Relaxed point defects in Zr2AlN (P63/mmc)

Each is one defect in a periodic cell, named by the atoms that it adds and removes. Nearby atoms may have rearranged, and its site needn't be the most stable one. Unless it was free, the lattice is the bulk crystal's, which may come from another functional.

Cu in place of one Zr atom (Al18CuN18Zr35), relaxed in r2SCAN:
72
Lattice="-9.7328 0 0 4.8664 -8.4289 0 0 0 14.3984" pbc="T T T"
Zr -3.242 -7.49 1.272
Zr 0.003 -7.493 1.278
Zr 3.248 -7.49 1.272
Zr -4.863 -4.682 1.272
Zr -1.624 -4.684 1.275
Zr 1.631 -4.684 1.275
Zr -6.483 -1.87 1.278
Zr -3.243 -1.87 1.278
Zr 0.003 -1.865 1.275
Al -4.863 -6.554 3.607
Al -1.636 -6.569 3.601
Al 1.643 -6.569 3.601
Al -6.463 -3.751 3.601
Al -3.263 -3.751 3.601
Al 0.004 -3.744 3.559
Al -8.102 -0.912 3.601
Al -4.863 -0.935 3.598
Al -1.624 -0.912 3.601
Zr 0.004 -7.488 5.925
Zr -1.593 -4.666 5.886
Zr 1.601 -4.666 5.886
Zr -6.487 -1.872 5.925
Zr -3.239 -1.872 5.925
Zr 0.004 -1.9 5.886
Zr -3.271 -7.473 5.958
Zr 3.278 -7.473 5.958
Zr -4.863 -4.715 5.958
N -3.174 -5.579 7.132
N 3.181 -5.579 7.132
N 0.003 -0.075 7.132
N -1.635 -8.417 7.205
N 1.643 -8.417 7.205
N 0.004 -5.621 7.191
N -8.104 -2.806 7.191
N -4.863 -2.827 7.205
N -1.622 -2.806 7.191
Zr -1.668 -6.537 8.448
Zr 1.675 -6.537 8.448
Zr -6.475 -3.795 8.448
Zr -3.251 -3.795 8.448
Zr -8.146 -0.9 8.448
Zr -1.58 -0.9 8.448
Zr 0.004 -3.744 8.459
Zr -4.863 -0.935 8.454
Cu -4.863 -6.554 9.204
Al -3.199 -7.515 10.805
Al 0.003 -7.493 10.779
Al 3.206 -7.515 10.805
Al -1.606 -4.673 10.792
Al 1.613 -4.674 10.792
Al -4.863 -4.633 10.805
Al -6.483 -1.87 10.779
Al -3.243 -1.87 10.779
Al 0.004 -1.885 10.792
Zr -4.863 -6.554 13.141
Zr -1.618 -6.552 13.11
Zr 1.625 -6.552 13.11
Zr -6.487 -3.744 13.11
Zr -3.239 -3.744 13.11
Zr 0.003 -3.744 13.116
Zr -8.108 -0.936 13.11
Zr -4.863 -0.935 13.103
Zr -1.618 -0.936 13.11
N -3.235 -5.614 14.388
N 0.003 -5.617 14.397
N 3.242 -5.614 14.388
N -8.108 -2.808 14.397
N -4.863 -2.805 14.396
N -1.618 -2.808 14.397
N -6.482 0 14.396
N -3.244 0 14.395
N 0.003 -0.005 14.388

Cu in place of one Al atom (Al17CuN18Zr36), relaxed in r2SCAN:
72
Lattice="-9.7328 0 0 4.8664 -8.4289 0 0 0 14.3984" pbc="T T T"
N -1.625 -8.424 0.02
N 1.631 -8.424 0.02
N -6.49 -5.615 0.015
N -3.236 -5.615 0.015
N 0.003 -5.619 0
N -8.106 -2.807 0
N -4.863 -2.815 0.02
N -1.62 -2.807 0
N -9.729 -0.004 0.015
Zr -3.252 -7.484 1.285
Zr 0.003 -7.487 1.289
Zr 3.259 -7.484 1.285
Zr -4.863 -4.694 1.286
Zr -1.615 -4.679 1.276
Zr 1.622 -4.679 1.276
Zr -6.488 -1.873 1.289
Zr -3.238 -1.873 1.289
Zr 0.003 -1.876 1.276
Cu -4.862 -6.554 3.601
Al -1.645 -6.532 3.601
Al 1.651 -6.533 3.601
Al -6.491 -3.777 3.601
Al -3.235 -3.778 3.601
Al 0.003 -3.745 3.601
Al -8.139 -0.923 3.601
Al -4.863 -0.935 3.601
Al -1.588 -0.923 3.601
Zr -3.252 -7.484 5.916
Zr 0.003 -7.487 5.913
Zr 3.259 -7.484 5.916
Zr -4.863 -4.694 5.916
Zr -1.615 -4.678 5.926
Zr 1.622 -4.678 5.926
Zr -6.488 -1.873 5.913
Zr -3.238 -1.873 5.913
Zr 0.004 -1.875 5.926
N -1.624 -8.423 7.181
N 1.632 -8.423 7.181
N -6.49 -5.614 7.187
N -3.236 -5.614 7.187
N 0.004 -5.619 7.202
N -8.106 -2.807 7.202
N -4.863 -2.814 7.181
N -1.62 -2.807 7.202
N -9.729 -0.004 7.187
Zr -4.863 -6.554 8.464
Zr -1.62 -6.556 8.476
Zr 1.627 -6.556 8.476
Zr -6.482 -3.744 8.476
Zr -3.243 -3.744 8.476
Zr 0.004 -3.744 8.482
Zr -8.106 -0.932 8.476
Zr -4.863 -0.935 8.465
Zr -1.62 -0.932 8.476
Al -3.25 -7.485 10.8
Al 0.003 -7.494 10.8
Al 3.257 -7.485 10.8
Al -4.863 -4.692 10.8
Al -1.623 -4.683 10.8
Al 1.63 -4.683 10.8
Al -6.482 -1.869 10.8
Al -3.244 -1.869 10.8
Al 0.003 -1.866 10.8
Zr -4.863 -6.554 13.136
Zr -1.62 -6.556 13.124
Zr 1.627 -6.556 13.124
Zr -6.482 -3.744 13.124
Zr -3.244 -3.744 13.124
Zr 0.003 -3.744 13.118
Zr -8.106 -0.932 13.124
Zr -4.863 -0.935 13.135
Zr -1.62 -0.932 13.124

Cu in place of one N atom (Al18CuN17Zr36), relaxed in r2SCAN:
72
Lattice="-9.7328 0 0 4.8664 -8.4289 0 0 0 14.3984" pbc="T T T"
Cu -4.863 -8.427 0.001
N -1.591 -8.427 0.001
N 1.597 -8.427 0.001
N -6.499 -5.593 0.001
N -3.227 -5.593 0.001
N -8.093 -2.832 0.001
N -4.863 -2.808 0.038
N -1.633 -2.832 0.001
Zr 0.003 -7.474 1.288
Zr -4.863 -4.695 1.266
Zr -1.604 -4.689 1.288
Zr 1.611 -4.689 1.288
Zr -6.497 -1.864 1.266
Zr -3.229 -1.864 1.266
Zr -3.097 -7.407 1.362
Zr 3.104 -7.408 1.362
Zr 0.003 -2.037 1.362
Al -4.863 -6.541 3.619
Al -1.555 -6.517 3.643
Al 1.563 -6.518 3.643
Al 0.003 -3.816 3.643
Al -6.494 -3.749 3.6
Al -3.232 -3.749 3.6
Al -8.096 -0.941 3.619
Al -4.863 -0.925 3.6
Al -1.63 -0.941 3.619
Zr -3.242 -7.491 5.915
Zr 0.004 -7.491 5.938
Zr 3.249 -7.491 5.915
Zr -4.863 -4.68 5.933
Zr -1.619 -4.68 5.938
Zr 1.626 -4.68 5.938
Zr -6.485 -1.871 5.933
Zr -3.241 -1.871 5.933
Zr 0.003 -1.87 5.915
N -4.863 -8.427 7.2
N -1.625 -8.427 7.2
N 1.632 -8.427 7.2
N -6.482 -5.623 7.2
N -3.244 -5.623 7.2
N 0.004 -5.617 7.204
N -8.111 -2.802 7.2
N -4.863 -2.808 7.197
N -1.615 -2.802 7.2
Zr -4.863 -6.555 8.486
Zr -1.618 -6.554 8.468
Zr 1.625 -6.554 8.468
Zr -6.486 -3.745 8.463
Zr -3.24 -3.745 8.463
Zr 0.004 -3.744 8.468
Zr -8.108 -0.934 8.486
Zr -4.863 -0.934 8.463
Zr -1.618 -0.934 8.486
Al -3.23 -7.484 10.782
Al 0.003 -7.5 10.801
Al 3.236 -7.484 10.782
Al -1.627 -4.676 10.801
Al 1.634 -4.676 10.801
Al -4.863 -4.608 10.758
Al -6.422 -1.908 10.758
Al -3.303 -1.907 10.758
Al 0.004 -1.884 10.782
Zr -4.863 -6.388 13.039
Zr -7.964 -1.018 13.039
Zr -1.762 -1.017 13.039
Zr -1.631 -6.561 13.135
Zr 1.638 -6.561 13.135
Zr -6.47 -3.736 13.112
Zr -3.255 -3.736 13.112
Zr 0.003 -3.73 13.135
Zr -4.863 -0.952 13.112
N 0.003 -5.617 14.363
